Relaxed structures: Fd-3m YNi2(100) on Pm-3m Sr3BiN(100)

2 cells of YNi2(100) on 2 of Sr3BiN(100), with [011] along [001]; the film is strained by +3.7% and +3.7% in the plane and −3.5% along its normal. The learned potential PET-MAD placed the film on the substrate, for up to three pairs of terminations. DFT then relaxed up to 6 Å on each side of the interface, with the rest of the substrate held and the rest of the film rigid, and the same atoms of each slab alone.

The interface (10 Bi, 10 N, 28 Ni, 30 Sr and 14 Y atoms), relaxed in r2SCAN+rVV10:
92
Lattice="0 5.2091 0 -10.4183 0 0 0 0 51.84" pbc="T T F"
Sr -3.163 0.001 6.613
N -2.515 2.593 6.702
Sr -0.294 2.605 6.732
Sr -2.956 2.603 9.139
Bi -10.411 5.207 9.058
Sr -7.599 2.603 9.223
Bi -5.247 5.207 9.384
Sr -0.031 2.604 11.644
Sr -2.582 0 11.742
N -7.813 2.603 11.678
Sr -7.842 0 11.751
N -2.599 2.602 11.813
Sr -5.191 2.604 11.873
Bi -5.209 0 14.361
Bi 0 0 14.361
Sr -7.814 2.605 14.361
Sr -2.605 2.605 14.361
Sr -7.814 0 16.966
Sr -2.605 0 16.966
N -7.814 2.605 16.966
Sr -5.209 2.605 16.966
N -2.605 2.605 16.966
Sr 0 2.605 16.966
Bi -5.209 0 19.57
Bi 0 0 19.57
Sr -7.814 2.605 19.57
Sr -2.605 2.605 19.57
Sr -7.814 0 22.175
Sr -2.605 0 22.175
N -7.814 2.605 22.175
Sr -5.209 2.605 22.175
N -2.605 2.605 22.175
Sr 0 2.605 22.175
Bi -5.209 0 24.78
Bi 0 0 24.78
Sr -7.814 2.605 24.78
Sr -2.605 2.605 24.78
Sr -7.813 0.01 27.366
Sr -2.604 0.003 27.369
Sr -5.207 2.618 27.367
Sr 0 2.618 27.367
N -7.813 2.616 27.453
N -2.604 2.608 27.456
Bi -5.203 0.032 29.642
Bi -0.004 0.032 29.642
Sr -7.812 2.616 29.995
Sr -2.603 2.579 30.011
Sr -10.172 4.88 32.77
Sr -5.45 4.884 32.771
N -7.811 3.544 33.445
Ni -3.854 2.387 34.336
Ni -1.349 2.386 34.336
Ni -9.072 2.482 34.281
Ni -6.549 2.483 34.281
Y -2.601 4.991 34.948
Y -7.812 5.128 35.085
Ni -10.409 1.055 35.84
Ni -5.213 1.056 35.84
Ni -5.183 3.683 35.888
Ni -0.02 3.682 35.888
Y -2.601 2.386 36.721
Y -7.809 2.45 36.769
Ni -9.141 4.99 37.59
Ni -6.48 4.99 37.59
Ni -3.905 4.991 37.551
Ni -1.298 4.991 37.551
Y -5.191 2.368 38.42
Y -0.01 2.368 38.419
Ni -7.81 1.071 39.269
Ni -2.601 1.071 39.269
Ni -7.81 3.675 39.269
Ni -2.601 3.675 39.269
Y -10.415 4.978 40.125
Y -5.206 4.978 40.125
Ni -9.117 2.374 40.975
Ni -6.51 2.374 40.973
Ni -3.908 2.374 40.975
Ni -1.301 2.374 40.973
Y -7.809 4.979 41.807
Y -2.6 4.979 41.807
Ni -10.416 1.117 42.724
Ni -5.207 1.117 42.724
Ni -10.416 3.629 42.724
Ni -5.207 3.629 42.724
Y -7.809 2.373 43.478
Y -2.6 2.373 43.478
Ni -9.098 4.979 44.267
Ni -6.531 4.979 44.268
Ni -3.889 4.979 44.267
Ni -1.322 4.979 44.268
Y -10.415 2.369 45.253
Y -5.206 2.369 45.253

The strained slab of Fd-3m YNi2(100) alone (28 Ni and 14 Y atoms), relaxed in r2SCAN+rVV10:
42
Lattice="0 5.2091 0 -10.4183 0 0 0 0 24" pbc="T T F"
Ni -9.095 2.396 6.601
Ni -6.527 2.396 6.6
Ni -3.886 2.396 6.601
Ni -1.318 2.396 6.6
Y -7.813 5.001 6.916
Y -2.603 5.001 6.915
Ni -10.415 1.051 8.074
Ni -5.206 1.051 8.074
Ni -10.416 3.74 8.074
Ni -5.207 3.74 8.074
Y -7.81 2.397 8.876
Y -2.601 2.396 8.875
Ni -9.111 5 9.705
Ni -6.511 5 9.706
Ni -3.902 5 9.705
Ni -1.302 5 9.706
Y -10.415 2.395 10.581
Y -5.205 2.395 10.581
Ni -7.811 1.093 11.424
Ni -2.602 1.093 11.424
Ni -7.811 3.698 11.424
Ni -2.602 3.698 11.424
Y -10.416 5 12.28
Y -5.206 5 12.28
Ni -9.117 2.396 13.13
Ni -6.511 2.396 13.127
Ni -3.908 2.396 13.13
Ni -1.302 2.396 13.127
Y -7.81 5.001 13.961
Y -2.601 5.001 13.961
Ni -10.417 1.139 14.879
Ni -5.208 1.139 14.879
Ni -10.417 3.651 14.879
Ni -5.208 3.651 14.879
Y -7.81 2.395 15.633
Y -2.601 2.395 15.633
Ni -9.099 5.002 16.422
Ni -6.532 5.002 16.423
Ni -3.89 5.002 16.422
Ni -1.323 5.002 16.423
Y -10.416 2.392 17.408
Y -5.207 2.392 17.408

The interface (10 Bi, 10 N, 28 Ni, 30 Sr and 14 Y atoms), relaxed in r2SCAN+rVV10:
92
Lattice="0 5.2091 0 -10.4183 0 0 0 0 51.84" pbc="T T F"
Sr -3.163 0.001 6.791
N -2.515 2.593 6.88
Sr -0.294 2.605 6.91
Bi -10.411 5.207 9.236
Sr -2.956 2.603 9.317
Sr -7.599 2.603 9.401
Bi -5.247 5.207 9.562
Sr -0.031 2.604 11.822
Sr -7.842 0 11.929
Sr -2.582 0 11.92
N -7.813 2.603 11.856
N -2.599 2.602 11.991
Sr -5.191 2.604 12.051
Bi -5.209 0 14.539
Bi 0 0 14.539
Sr -7.814 2.605 14.539
Sr -2.605 2.605 14.539
Sr -7.814 0 17.144
Sr -2.605 0 17.144
N -7.814 2.605 17.144
Sr -5.209 2.605 17.144
N -2.605 2.605 17.144
Sr 0 2.605 17.144
Bi -5.209 0 19.748
Bi 0 0 19.748
Sr -7.814 2.605 19.748
Sr -2.605 2.605 19.748
Sr -7.814 0 22.353
Sr -2.605 0 22.353
N -7.814 2.605 22.353
Sr -5.209 2.605 22.353
N -2.605 2.605 22.353
Sr 0 2.605 22.353
Bi -5.209 0 24.957
Bi 0 0 24.957
Sr -7.814 2.605 24.957
Sr -2.605 2.605 24.957
N -7.812 2.606 27.548
Sr -2.603 5.209 27.543
Sr -7.812 0.004 27.564
Sr -10.391 2.606 27.558
Sr -5.234 2.606 27.558
N -2.603 2.604 27.622
Sr -2.602 2.599 30.044
Bi -5.201 0.01 30.136
Bi -0.004 0.01 30.136
Sr -7.812 2.618 30.14
Sr -10.31 2.662 32.648
Sr -5.311 2.662 32.646
N -7.81 2.364 32.663
Y -7.81 0.37 33.337
Y -2.602 5.151 34.341
Ni -3.87 2.389 35.235
Ni -1.336 2.389 35.235
Ni -9.058 2.188 35.297
Ni -6.566 2.188 35.296
Y -10.184 4.859 35.931
Y -5.438 4.859 35.932
Ni -2.603 0.969 36.84
Ni -2.603 3.706 36.8
Ni -7.811 0.875 36.875
Ni -7.812 3.541 36.901
Y -5.193 2.25 37.67
Y -0.013 2.25 37.67
Ni -3.909 4.89 38.53
Ni -1.296 4.89 38.529
Ni -9.116 4.855 38.571
Ni -6.506 4.855 38.57
Y -7.812 2.262 39.401
Y -2.603 2.292 39.387
Ni -10.416 0.971 40.23
Ni -5.207 0.971 40.23
Ni -10.416 3.576 40.23
Ni -5.207 3.576 40.23
Y -7.808 4.878 41.099
Y -2.599 4.878 41.099
Ni -9.143 2.274 41.95
Ni -6.481 2.274 41.952
Ni -3.934 2.274 41.95
Ni -1.272 2.274 41.952
Y -10.412 4.877 42.772
Y -5.203 4.877 42.772
Ni -7.808 0.999 43.583
Ni -2.599 0.999 43.583
Ni -7.809 3.545 43.583
Ni -2.6 3.545 43.583
Y -10.406 2.272 44.715
Y -5.197 2.272 44.715
Ni -9.166 4.875 45.059
Ni -6.45 4.876 45.058
Ni -3.957 4.875 45.059
Ni -1.24 4.876 45.058

The strained slab of Fd-3m YNi2(100) alone (28 Ni and 14 Y atoms), relaxed in r2SCAN+rVV10:
42
Lattice="0 5.2091 0 -10.4183 0 0 0 0 24" pbc="T T F"
Y -7.813 4.7 6.652
Y -2.604 4.7 6.651
Ni -9.15 2.246 7.625
Ni -6.478 2.246 7.624
Ni -3.941 2.245 7.625
Ni -1.269 2.246 7.624
Y -5.209 4.867 8.444
Y 0 4.867 8.444
Ni -7.814 0.885 9.14
Ni -2.605 0.884 9.14
Ni -7.814 3.578 9.179
Ni -2.605 3.578 9.18
Y -5.21 2.273 10.085
Y 0 2.273 10.085
Ni -9.101 4.868 10.932
Ni -6.528 4.868 10.932
Ni -3.892 4.868 10.932
Ni -1.319 4.868 10.932
Y -7.814 2.255 11.774
Y -2.605 2.255 11.773
Ni -5.21 0.965 12.606
Ni 0 0.965 12.606
Ni -5.21 3.57 12.606
Ni 0 3.57 12.606
Y -7.811 4.872 13.475
Y -2.601 4.872 13.475
Ni -9.145 2.268 14.326
Ni -6.483 2.267 14.328
Ni -3.936 2.268 14.326
Ni -1.274 2.267 14.328
Y -10.415 4.871 15.148
Y -5.205 4.871 15.148
Ni -7.811 0.992 15.959
Ni -2.602 0.992 15.959
Ni -7.812 3.538 15.959
Ni -2.602 3.538 15.959
Y -10.409 2.265 17.091
Y -5.2 2.265 17.091
Ni -9.168 4.869 17.435
Ni -6.452 4.87 17.434
Ni -3.959 4.869 17.435
Ni -1.243 4.87 17.434
